Relaxed surfaces of Bi5Se5S2 (C2/m)

Miller indices refer to the conventional cell with roughly a = 13.8 Å, b = 4.3 Å, c = 12.4 Å, beta = 106.6°. A slab's termination, or an adsorbate's site, needn't be the most stable one. Unless it was free, the lattice is the bulk crystal's, which may come from another functional.

A (001) slab with OH added as an adsorbate (Bi10HOS4Se10), relaxed in RPBE with the first 14 atoms held:
26
Lattice="2.1853 7.0298 0 -8.7413 0 0 0 0 24.9566" pbc="T T F"
Se -4.371 1.368 5.976
Se 0 1.368 5.976
Bi -6.556 3.08 6.942
Bi -2.186 3.08 6.942
Se -4.371 5.141 7.762
Se 0 5.141 7.762
Bi -6.556 7.018 8.426
Bi -2.185 7.018 8.426
Se -6.556 1.887 9.378
Se -2.185 1.887 9.378
S -6.556 5.721 11.416
S -2.185 5.721 11.416
Bi -4.371 4.166 11.945
Bi 0 4.166 11.945
Se -6.537 1.812 13.058
Se -2.168 1.959 13.211
Bi -8.63 0.064 13.965
Bi -4.434 0.076 13.984
Se -0.009 5.008 14.591
Se -4.356 5.056 14.606
Bi -2.07 2.815 15.828
Bi -6.491 2.931 16.184
S -4.328 1.311 16.513
S 0.02 1.278 16.518
O -6.454 3.668 18.189
H -6.13 3.007 18.824
